Relaxed structures from a DFT study of these cases:
- an O vacancy with added 2 H near the interface of amorphous HfO2 on amorphous InGa3Zn2O8
- an O vacancy near the interface of amorphous HfO2 on amorphous InGa3Zn2O8

They can include metastable forms and reference structures, such as a clean host or a free molecule. Learned potentials proposed many of the starting structures, and made any amorphous part.

A periodic cell (Ga30H2Hf40In10O159Zn20, charge +2), relaxed in r2SCAN:
261
Lattice="11 0 0 0 11 0 0 0 25.96" pbc="T T T"
O 6.374 8.361 -0.001
Ga 0.908 4.894 0.202
O 0.653 1.424 0.43
Ga 1.892 9.361 0.534
O 4.444 10.94 0.635
O 4.597 5.731 0.743
O 0.628 8.049 0.814
Zn 4.907 1.846 0.941
O 3.521 8.451 0.9
In 9.703 2.433 1.003
O 10.341 5.842 0.964
O 7.747 9.951 1.345
O 1.927 5.612 1.638
O 7.282 5.851 1.721
Zn 7.351 0.832 1.782
Zn 7.195 7.954 1.774
In 9.849 9.835 1.83
O 1.097 10.387 1.882
Ga 1.479 1.346 2.132
O 3.272 1.979 2.06
Zn 5.819 4.551 2.051
Ga 4.634 9.773 2.091
O 6.299 2.608 2.158
Zn 2.79 3.864 2.279
Ga 0.581 6.82 2.29
O 9.156 7.785 2.308
O 9.418 0.879 2.45
In 3.571 6.814 2.434
O 0.918 3.187 2.526
O 8.974 3.684 2.495
Ga 9.011 5.552 2.536
O 5.399 8.106 2.802
O 5.865 0.06 3.036
O 1.78 7.871 3.234
O 4.233 4.779 3.284
O 3.42 10.183 3.416
Zn 4.153 1.042 3.633
Zn 7.667 2.879 3.636
O 10.703 5.8 3.571
Ga 1.557 9.718 3.653
O 1.228 0.776 3.995
Ga 0.454 4.168 4.038
O 10.409 9.643 3.964
O 8.277 6.015 4.283
In 10.153 0.812 4.482
In 9.185 7.917 4.464
Ga 6.829 10.654 4.531
O 3.816 6.948 4.667
Ga 5.668 7.842 4.66
O 7.256 8.899 4.695
O 8.095 0.996 4.93
O 10.363 2.996 4.979
O 1.902 4.733 5.137
Ga 3.737 5.05 5.07
O 3.733 2.021 5.174
O 6.788 3.538 5.165
O 1.813 9.505 5.531
Ga 7.403 5.175 5.646
O 6.094 6.449 5.756
Ga 2.971 8.141 5.791
In 2.033 1.082 5.938
O 5.952 0.278 6.039
Zn 5.206 2.775 6.122
O 4.74 8.736 6.305
O 9.914 7.8 6.404
O 10.852 0.201 6.497
Zn 0.189 9.218 6.609
O 4.355 4.474 6.708
Ga 7.546 1.196 6.764
Ga 10.5 3.304 6.78
Zn 1.697 5.343 7.034
O 1.112 2.488 7.175
O 2.283 7.257 7.231
Ga 4.867 10.371 7.186
O 10.813 5.027 7.284
O 3.196 0.092 7.41
O 8.141 5.245 7.365
Zn 5.858 7.3 7.411
O 9.105 2.294 7.509
Ga 9.597 6.402 7.537
O 6.389 2.32 7.673
O 8.302 10.731 7.727
Ga 9.954 0.6 8.066
O 0.743 9.459 8.518
Ga 4.367 4.506 8.63
O 7.237 7.859 8.591
Zn 1.959 2.734 8.803
In 7.738 3.552 8.844
O 2.494 4.885 8.782
O 4.646 6.595 8.807
O 5.737 10.481 8.835
Ga 3.05 7.435 8.913
Ga 2.276 10.443 8.869
Ga 7.433 9.635 8.979
O 3.945 2.712 9.186
O 10.072 7.102 9.242
Zn 5.474 1.473 9.257
O 6.055 4.617 9.521
O 3.477 9.188 9.507
O 10.094 0.806 9.817
Ga 0.412 8.246 9.852
O 1.921 0.806 9.955
O 9.158 4.245 10.18
In 6.272 6.617 10.208
O 1.794 7.021 10.162
O 7.378 1.877 10.257
O 1.129 3.274 10.499
Ga 1.762 5.102 10.572
Ga 9.594 5.955 10.62
O 8.424 9.872 10.596
Ga 4.675 9.912 10.835
O 6.088 8.677 11.015
Ga 8.63 0.722 11.125
O 4.691 0.807 11.069
Zn 0.473 0.317 11.216
In 2.997 2.18 11.239
O 8.149 6.811 11.316
O 0.539 9.259 11.405
O 3.256 4.353 11.476
O 0.128 5.523 11.536
In 10.337 3.302 11.684
Zn 6.187 2.027 11.801
Ga 7.819 8.649 11.825
O 5.661 6.244 12.243
O 10.034 1.329 12.274
O 4.024 9.346 12.473
O 7.244 0.563 12.62
Ga 4.524 4.867 12.628
O 1.999 1.003 12.754
Ga 0.987 8.213 12.845
O 5.564 3.36 12.96
O 2.033 6.643 13.024
H 9.745 9.779 12.971
Zn 5.411 8.114 13.144
Zn 7.519 5.915 13.171
O 0.757 3.565 13.324
O 9.235 4.637 13.307
O 10.401 7.431 13.399
H 9.269 10.13 13.428
O 7.472 8.116 13.526
Zn 3.028 10.451 13.568
Hf 0.258 5.51 13.716
Hf 0.961 1.835 14.337
O 4.153 5.121 14.448
O 1.818 8.776 14.396
Hf 6.711 0.763 14.513
Hf 3.061 6.918 14.819
Zn 9.102 7.63 14.787
O 7.093 5.123 14.964
O 4.87 7.797 14.982
O 10.092 2.409 15.129
Hf 5.57 3.726 15.117
O 0.162 0.066 15.242
O 4.934 1.776 15.165
O 7.431 2.531 15.167
O 1.577 5.614 15.324
O 5.534 10.332 15.328
O 8.16 10.732 15.347
Hf 8.853 4.073 15.378
O 2.729 10.918 15.373
O 10.076 5.762 15.485
O 2.088 2.61 15.69
Hf 9.526 0.788 16.187
O 7.928 7.733 16.287
Hf 1.246 9.618 16.252
Hf 6.127 8.705 16.417
Hf 4.242 0.418 16.588
O 10.763 8.06 16.643
O 2.494 7.739 16.678
Hf 0.56 6.15 16.985
O 0.034 3.985 17.107
O 5.477 4.029 17.096
O 8.378 4.408 17.366
Hf 1.831 3.149 17.529
O 5.386 7.179 17.586
O 10.214 10.373 17.586
O 5.926 1.141 17.703
O 4.795 9.695 17.738
O 2.307 10.323 17.807
O 9.294 1.815 17.933
Hf 6.784 5.67 17.881
Hf 9.053 8.512 17.884
O 3.47 1.91 18.014
O 2.199 5.083 18.016
O 7.397 9.675 17.981
Hf 3.565 8.112 18.448
O 0.906 1.716 18.651
Hf 5.309 2.839 18.812
Hf 9.883 3.676 18.75
O 10.664 5.83 18.834
O 8.133 6.895 18.794
O 1.589 7.678 19.097
Hf 6.515 0.032 19.339
Hf 10.148 0.505 19.297
Hf 2.668 0.495 19.489
O 6.016 4.838 19.46
O 10.071 8.441 19.639
O 3.78 6.539 19.734
O 6.956 2.148 19.832
Hf 1.724 5.75 19.935
O 4.661 0.946 20.064
O 0.724 3.944 20.147
O 8.692 4.569 20.071
O 3.316 9.498 20.092
O 0.801 10.767 20.249
O 8.432 10.85 20.186
O 4.205 3.445 20.434
Hf 9.425 6.475 20.442
O 9.812 2.193 20.495
Hf 0.875 8.785 20.663
O 6.19 9.772 20.993
O 2.343 1.701 21.182
Hf 4.72 5.336 21.186
Hf 7.691 3.286 21.344
O 0.364 6.775 21.326
O 8.098 7.688 21.383
Hf 0.546 2.459 21.522
O 2.621 5.561 21.746
Hf 4.395 9.052 21.871
Hf 8.142 9.633 21.873
Hf 4.245 2.042 22.022
O 6.625 4.896 21.989
O 5.319 7.185 22.045
O 10.293 9.484 22.009
O 2.319 8.415 22.154
O 9.104 5.559 22.368
O 6.264 2.162 22.501
O 4.199 10.977 22.517
O 4.255 3.999 22.906
Hf 7.253 6.65 22.94
O 8.733 2.825 23.017
O 0.521 3.574 23.136
Hf 1.673 6.745 23.112
O 0.429 1.005 23.249
O 7.283 8.687 23.544
O 8.709 10.79 23.53
Hf 10.707 10.204 23.799
Hf 9.654 4.444 23.945
O 0.381 8.235 24.001
O 4.32 8.938 24.021
O 3.218 1.758 24.053
Hf 7.157 2.177 24.402
O 3.168 6.355 24.408
O 0.352 5.822 24.53
O 5.862 5.944 24.484
O 6.11 0.312 24.625
Hf 3.971 10.884 24.553
Hf 1.309 2.213 24.671
O 8.605 6.438 24.665
Hf 4.197 4.479 24.8
O 1.954 10.356 24.962
O 8.106 3.863 25.187
Hf 7.532 9.981 25.183
Hf 4.708 7.467 25.348
O 5.49 3.005 25.39
Hf 10.239 7.388 25.426
O 10.738 3.525 25.53
O 9.649 9.427 25.535
O 2.39 3.843 25.554
Zn 7.264 5.469 25.824
O 8.221 1.208 25.889

A periodic cell (Ga30H2Hf40In10O159Zn20, charge +1, net moment 1 μB), relaxed in r2SCAN:
261
Lattice="11 0 0 0 11 0 0 0 25.96" pbc="T T T"
Ga 0.864 4.837 0.209
O 0.63 1.324 0.359
Ga 1.823 9.346 0.54
O 4.289 10.981 0.644
O 4.524 5.732 0.71
O 0.562 8.027 0.795
O 10.275 5.822 0.947
O 3.463 8.451 0.897
Zn 4.776 1.88 0.981
In 9.73 2.431 1.075
O 7.701 9.958 1.313
Zn 7.287 0.846 1.715
O 1.841 5.506 1.68
O 7.185 5.863 1.704
Zn 7.094 7.967 1.776
In 9.794 9.813 1.821
O 1.04 10.356 1.915
Ga 1.407 1.29 2.111
O 6.232 2.604 2.124
Zn 5.739 4.559 2.098
Ga 4.513 9.764 2.08
O 3.162 2.019 2.157
Ga 0.516 6.774 2.269
O 9.056 7.784 2.309
O 0.597 3.038 2.352
O 9.344 0.854 2.451
O 8.893 3.712 2.532
Ga 8.905 5.594 2.514
In 3.476 6.761 2.453
Zn 2.646 3.831 2.687
O 5.246 8.067 2.837
O 5.777 0.043 2.974
O 1.715 7.856 3.154
O 4.254 4.891 3.358
O 3.351 10.159 3.457
Zn 7.576 2.825 3.617
O 10.597 5.793 3.554
Zn 4.064 1.003 3.681
Ga 1.515 9.665 3.715
Ga 0.18 4.064 3.867
O 1.184 0.754 4.038
O 10.327 9.633 3.983
O 8.181 6.045 4.268
In 10.096 0.79 4.482
In 9.08 7.937 4.475
Ga 6.757 10.631 4.455
O 1.912 4.255 4.552
Ga 5.472 7.857 4.688
O 7.118 8.866 4.681
O 3.484 6.89 4.85
O 8.024 0.973 4.905
O 10.236 2.951 4.992
O 6.617 3.531 5.081
Ga 3.481 5.04 5.145
O 3.705 1.959 5.247
Ga 7.231 5.163 5.522
O 1.66 9.351 5.588
O 5.895 6.397 5.691
O 5.9 0.213 5.983
In 1.929 1.222 5.995
Zn 5.074 2.895 6.145
Ga 2.774 8.025 6.091
O 4.594 8.672 6.33
O 10.823 0.327 6.542
O 9.743 7.904 6.457
Zn 0.026 9.327 6.63
Ga 7.464 1.122 6.732
Ga 10.457 3.376 6.756
O 4.08 4.519 6.833
Ga 4.767 10.357 7.107
O 7.973 5.144 7.245
O 10.587 5.142 7.181
O 1.074 2.65 7.285
O 3.086 0.042 7.41
Zn 5.658 7.203 7.378
O 6.315 2.316 7.565
O 9.102 2.313 7.557
Ga 9.182 6.546 7.561
O 2.068 7.403 7.682
O 8.312 10.764 7.769
Ga 9.935 0.638 8.183
Zn 1.02 5.794 8.159
O 7.412 7.572 8.22
O 0.466 9.779 8.614
O 5.784 10.311 8.641
In 7.71 3.591 8.664
Ga 7.476 9.367 8.744
Ga 4.221 4.65 8.75
O 4.578 6.641 8.883
Ga 2.241 10.342 8.888
Zn 1.783 2.622 8.988
Zn 5.426 1.604 9.157
O 3.769 2.868 9.152
O 10.239 6.774 9.19
Ga 2.882 7.385 9.407
O 6.031 4.585 9.606
O 2.408 5.459 9.562
O 3.475 9.165 9.611
Ga 10.816 8.561 9.861
O 9.059 9.179 9.949
O 1.929 0.761 9.976
O 9.899 0.997 10.037
O 7.181 2.058 10.073
In 6.356 6.599 10.138
O 8.896 4.069 10.541
O 6.519 8.777 10.478
O 1.372 7.803 10.603
Ga 4.95 9.908 10.579
O 4.84 0.734 10.745
Ga 9.608 5.789 10.669
O 1.229 3.155 10.757
Ga 8.258 0.865 10.934
Zn 0.462 0.345 11.108
In 3.284 2 11.216
O 8.191 6.75 11.273
Ga 1.924 4.851 11.354
Ga 8.144 8.61 11.445
Zn 7.194 3.391 11.58
H 7.807 10.501 11.566
O 3.592 4.04 11.706
O 0.043 5.299 11.689
In 10.375 3.134 11.944
O 5.229 6.664 11.918
O 0.017 9.556 11.876
O 4.723 9.527 12.375
Ga 4.807 5.04 12.549
Ga 1.112 8.029 12.48
O 8 1.764 12.577
O 10.901 1.282 12.768
O 2.126 6.304 12.818
O 2.744 0.907 12.909
O 6.274 4.057 13.063
Zn 5.703 8.097 13.148
O 7.754 8.553 13.275
O 1.29 3.639 13.383
O 10.599 7.34 13.403
Zn 10.335 10.452 13.441
Zn 3.475 10.212 13.565
O 9.704 4.114 13.797
H 7.913 9.377 13.788
Hf 0.291 5.428 13.861
O 2.125 8.628 13.992
Hf 1.495 1.847 14.137
Hf 7.23 1.055 14.304
O 4.295 5.266 14.379
O 8.779 10.748 14.595
Hf 3.171 6.946 14.691
Zn 9.228 7.522 14.73
O 5.541 2.096 14.883
O 4.963 7.938 14.919
O 0.449 10.8 15.043
Hf 5.711 4.097 15.131
O 6.048 10.632 15.285
O 1.672 5.685 15.366
O 8.331 2.193 15.471
O 3.228 10.544 15.468
O 2.897 2.339 15.566
O 7.327 5.125 15.636
O 10.108 5.92 15.607
O 0.252 2.205 15.754
Hf 9.136 4.123 15.834
O 7.998 8.072 16.037
Hf 9.852 0.84 16.107
Hf 1.544 9.481 16.149
Hf 4.474 0.922 16.234
Hf 6.12 8.886 16.441
O 2.693 7.71 16.579
O 10.946 8.108 16.659
O 5.375 4.022 17.099
O 10.947 4.138 17.075
Hf 0.704 6.223 17.103
Hf 1.755 2.984 17.18
O 10.057 10.394 17.487
O 5.921 1.223 17.637
O 5.483 7.213 17.56
O 8.419 4.272 17.729
Hf 9.096 8.52 17.774
O 4.825 9.776 17.808
O 9.489 1.837 17.881
O 3.458 1.894 17.943
Hf 6.821 5.612 17.863
O 7.414 9.673 17.947
O 2.07 10.177 17.864
O 2.178 4.829 18.011
Hf 3.664 8.079 18.439
O 0.983 1.778 18.579
O 8.229 6.862 18.642
Hf 5.252 2.851 18.841
Hf 10.033 3.655 18.922
O 10.738 5.778 18.902
O 1.645 7.514 18.948
Hf 10.089 0.443 19.254
Hf 6.421 10.993 19.268
Hf 2.659 0.503 19.366
O 6.08 4.761 19.483
O 10.137 8.456 19.532
O 3.831 6.465 19.681
O 6.91 2.097 19.806
Hf 1.778 5.623 19.932
O 4.621 0.939 20.009
O 3.243 9.43 20.059
O 8.375 10.82 20.117
O 0.774 10.789 20.198
O 0.714 3.912 20.312
O 8.831 4.545 20.26
O 9.838 2.097 20.466
O 4.162 3.453 20.453
Hf 9.467 6.507 20.456
Hf 0.958 8.773 20.526
O 6.139 9.765 20.938
O 2.343 1.632 21.133
Hf 4.732 5.33 21.222
Hf 7.601 3.269 21.304
O 0.414 6.796 21.255
O 8.045 7.691 21.288
Hf 0.534 2.312 21.552
O 2.648 5.586 21.751
Hf 8.12 9.63 21.812
Hf 4.364 9.048 21.871
O 10.281 9.46 21.927
Hf 4.191 2.025 22.032
O 6.637 4.905 22.012
O 5.298 7.192 22.013
O 2.288 8.433 22.134
O 9.155 5.732 22.448
O 6.214 2.144 22.494
O 4.197 10.966 22.507
O 8.692 2.84 22.944
O 4.241 3.99 22.917
Hf 7.254 6.681 22.948
O 0.464 3.501 23.126
Hf 1.631 6.756 23.096
O 0.428 0.942 23.222
O 7.243 8.7 23.491
O 8.689 10.765 23.479
Hf 10.678 10.149 23.747
Hf 9.635 4.413 23.902
O 3.164 1.719 24.012
O 0.32 8.193 23.953
O 4.293 8.925 23.999
Hf 7.098 2.194 24.406
O 3.113 6.371 24.396
O 0.319 5.788 24.52
O 5.811 5.97 24.455
Hf 3.917 10.86 24.552
O 6.065 0.303 24.656
Hf 1.262 2.192 24.662
O 8.506 6.504 24.716
Hf 4.143 4.488 24.817
O 1.917 10.274 24.93
O 8.03 3.903 25.095
Hf 7.507 9.977 25.153
O 5.42 2.993 25.39
Hf 10.194 7.355 25.402
Hf 4.653 7.461 25.354
O 10.671 3.493 25.516
O 2.329 3.824 25.475
O 9.613 9.408 25.499
Zn 7.191 5.469 25.813
O 8.203 1.243 25.859
O 6.309 8.39 25.946

A periodic cell (Ga30H2Hf40In10O159Zn20), relaxed in r2SCAN:
261
Lattice="11 0 0 0 11 0 0 0 25.96" pbc="T T T"
O 6.284 8.389 0
Ga 0.854 4.822 0.215
O 0.625 1.325 0.362
Ga 1.823 9.333 0.54
O 4.517 5.727 0.726
O 4.288 10.977 0.655
O 0.538 8.036 0.811
O 3.461 8.444 0.907
Zn 4.778 1.878 0.974
O 10.272 5.807 0.958
In 9.719 2.435 1.071
O 7.694 9.957 1.317
Zn 7.282 0.845 1.704
O 1.843 5.508 1.679
O 7.187 5.853 1.69
Zn 7.094 7.958 1.766
In 9.803 9.813 1.791
O 1.063 10.362 1.908
Ga 1.418 1.302 2.099
O 6.231 2.602 2.131
Zn 5.74 4.556 2.085
Ga 4.526 9.762 2.082
O 3.174 2.029 2.156
O 0.606 3.054 2.349
Ga 0.522 6.772 2.269
O 9.056 7.783 2.275
O 9.36 0.849 2.428
O 8.886 3.701 2.545
Ga 8.905 5.582 2.502
In 3.486 6.76 2.46
Zn 2.662 3.839 2.686
O 5.26 8.069 2.839
O 5.785 0.051 2.979
O 1.728 7.85 3.149
O 4.274 4.891 3.363
O 3.369 10.161 3.459
Zn 7.559 2.828 3.631
O 10.595 5.797 3.557
Zn 4.071 1.009 3.685
Ga 1.53 9.665 3.699
Ga 0.21 4.08 3.875
O 10.346 9.636 3.935
O 1.216 0.768 4.017
O 8.157 6.071 4.225
In 10.122 0.803 4.441
In 9.089 7.95 4.431
O 1.942 4.274 4.548
Ga 6.777 10.65 4.454
Ga 5.501 7.863 4.688
O 7.139 8.885 4.663
O 3.526 6.901 4.838
O 8.05 0.99 4.873
O 10.306 2.948 5.001
O 6.619 3.55 5.1
O 3.721 1.983 5.248
Ga 3.514 5.048 5.152
Ga 7.251 5.188 5.515
O 1.694 9.335 5.558
O 5.915 6.415 5.711
O 5.938 0.257 5.976
In 1.942 1.24 5.984
Ga 2.829 8.04 6.085
Zn 5.091 2.889 6.2
O 4.64 8.707 6.313
O 10.878 0.282 6.433
O 9.764 7.919 6.388
Zn 0.086 9.28 6.623
Ga 7.529 1.157 6.726
Ga 10.472 3.406 6.776
O 4.079 4.517 6.838
O 10.727 5.185 7.051
Ga 4.818 10.389 7.106
O 8.079 5.176 7.173
O 3.118 0.043 7.358
O 9.097 2.285 7.437
O 1.036 2.569 7.351
Zn 5.691 7.247 7.395
Ga 9.318 6.527 7.491
O 6.367 2.324 7.589
O 2.145 7.394 7.656
O 8.372 10.76 7.736
Ga 10.022 0.655 8.038
Zn 1.081 5.8 8.177
O 7.422 7.635 8.23
O 0.569 9.771 8.546
O 5.828 10.398 8.641
In 7.748 3.637 8.669
Ga 4.249 4.651 8.774
Ga 7.54 9.421 8.802
O 4.607 6.674 8.893
Ga 2.312 10.351 8.861
Zn 1.808 2.62 9.036
O 3.847 2.834 9.138
O 10.397 6.925 9.051
Zn 5.612 1.542 9.214
Ga 2.914 7.383 9.407
O 6.055 4.634 9.477
O 3.559 9.169 9.539
O 2.444 5.438 9.572
O 10.254 0.996 9.8
O 9.396 4.205 9.766
Ga 10.892 8.684 9.891
O 2.132 0.742 10
O 9.105 9.213 10.012
O 7.36 2.065 10.118
In 6.436 6.613 10.092
Ga 9.775 5.819 10.444
O 6.607 8.877 10.504
O 1.439 7.833 10.577
Ga 4.973 9.863 10.609
O 4.99 0.716 10.846
O 1.337 3.119 10.826
Ga 8.768 1.149 10.916
O 8.31 6.678 11.099
Zn 0.652 0.447 11.152
In 3.418 2.066 11.192
Ga 1.974 4.822 11.469
Ga 8.22 8.521 11.494
O 3.732 4.107 11.652
O 0.042 5.295 11.671
O 0.166 9.623 11.816
H 8.72 10.853 11.81
H 5.971 0.902 11.934
In 10.278 3.171 11.869
O 5.411 6.659 11.913
Zn 7.461 2.955 12.012
O 4.591 9.395 12.348
Ga 4.997 5.034 12.524
Ga 1.172 8.083 12.47
O 6.71 1.104 12.627
O 0.104 1.3 12.836
O 2.151 6.371 12.793
O 2.964 1.067 12.963
O 6.373 3.979 13.144
Zn 5.839 8.151 13.168
O 7.77 8.531 13.223
O 1.426 3.824 13.342
O 10.606 7.43 13.355
Zn 10.274 10.492 13.362
Zn 3.489 10.257 13.574
O 9.795 4.122 13.849
Hf 0.245 5.534 13.844
O 2.153 8.645 14.022
Hf 1.628 2.044 14.066
O 4.318 5.265 14.312
Hf 7.101 0.826 14.518
Zn 9.029 7.69 14.514
O 8.803 10.785 14.648
Hf 3.198 6.952 14.667
O 4.985 7.929 14.913
O 5.541 2.077 15.05
O 0.317 10.598 15.064
Hf 5.634 4.061 15.186
O 1.646 5.744 15.34
O 8.383 2.219 15.385
O 3.145 10.646 15.447
O 5.9 10.564 15.442
O 2.996 2.518 15.598
O 10.042 6.003 15.582
O 0.456 2.066 15.749
O 7.235 5.129 15.681
Hf 9.058 4.178 15.787
Hf 9.9 0.837 16.062
O 7.966 8.024 16.071
Hf 1.532 9.458 16.128
Hf 4.373 0.97 16.294
Hf 6.103 8.786 16.503
O 2.731 7.71 16.584
O 10.967 8.109 16.743
O 10.896 4.1 16.992
Hf 0.639 6.202 17.061
Hf 1.738 2.98 17.19
O 5.335 4.016 17.166
O 9.974 10.398 17.499
O 5.443 7.142 17.582
O 5.862 1.189 17.684
O 8.396 4.257 17.731
Hf 9.098 8.499 17.753
O 9.483 1.839 17.86
Hf 6.802 5.571 17.898
O 4.835 9.688 17.948
O 2.061 10.207 17.853
O 3.4 1.882 17.984
O 2.116 4.829 18.004
O 7.394 9.634 17.972
Hf 3.63 8.044 18.457
O 0.938 1.806 18.636
O 8.201 6.845 18.66
Hf 5.223 2.821 18.882
Hf 10.009 3.639 18.887
O 10.709 5.75 18.883
O 1.622 7.511 18.982
Hf 10.03 0.446 19.238
Hf 6.364 10.926 19.267
Hf 2.595 0.481 19.388
O 6.079 4.71 19.542
O 10.105 8.424 19.548
O 3.804 6.422 19.692
O 6.874 2.065 19.831
Hf 1.743 5.614 19.927
O 4.567 0.922 20.043
O 3.17 9.417 20.095
O 8.331 10.799 20.128
O 0.71 10.776 20.199
O 0.674 3.915 20.335
O 8.813 4.532 20.254
Hf 9.439 6.496 20.439
O 9.774 2.1 20.466
O 4.107 3.439 20.468
Hf 0.923 8.76 20.532
O 6.098 9.737 20.968
O 2.294 1.611 21.173
Hf 4.704 5.307 21.237
Hf 7.582 3.262 21.286
O 0.383 6.779 21.262
O 8.014 7.675 21.298
Hf 0.484 2.306 21.535
O 2.616 5.573 21.76
Hf 8.087 9.616 21.814
Hf 4.32 9.031 21.878
O 10.242 9.439 21.943
Hf 4.16 2 22.029
O 6.612 4.889 22.042
O 5.262 7.176 22.026
O 2.248 8.421 22.167
O 6.183 2.138 22.505
O 9.129 5.717 22.453
O 4.165 10.949 22.523
O 8.666 2.828 22.945
O 4.21 3.974 22.928
Hf 7.232 6.667 22.945
O 0.435 3.487 23.128
Hf 1.602 6.738 23.095
O 0.393 0.931 23.233
O 7.22 8.687 23.507
O 8.658 10.758 23.486
Hf 10.646 10.138 23.745
Hf 9.618 4.399 23.892
O 3.149 1.708 24.032
O 0.291 8.18 23.968
O 4.274 8.915 24.011
Hf 7.085 2.188 24.393
O 3.089 6.359 24.41
O 0.299 5.777 24.533
O 5.787 5.959 24.465
Hf 3.903 10.851 24.561
O 6.05 0.3 24.665
Hf 1.243 2.182 24.651
O 8.486 6.506 24.723
Hf 4.122 4.479 24.817
O 1.91 10.263 24.936
O 8.021 3.893 25.099
Hf 7.486 9.967 25.153
O 5.411 2.995 25.398
Hf 10.173 7.342 25.413
Hf 4.635 7.45 25.353
O 10.657 3.486 25.517
O 2.313 3.812 25.483
O 9.595 9.406 25.507
Zn 7.174 5.456 25.802
O 8.191 1.244 25.863
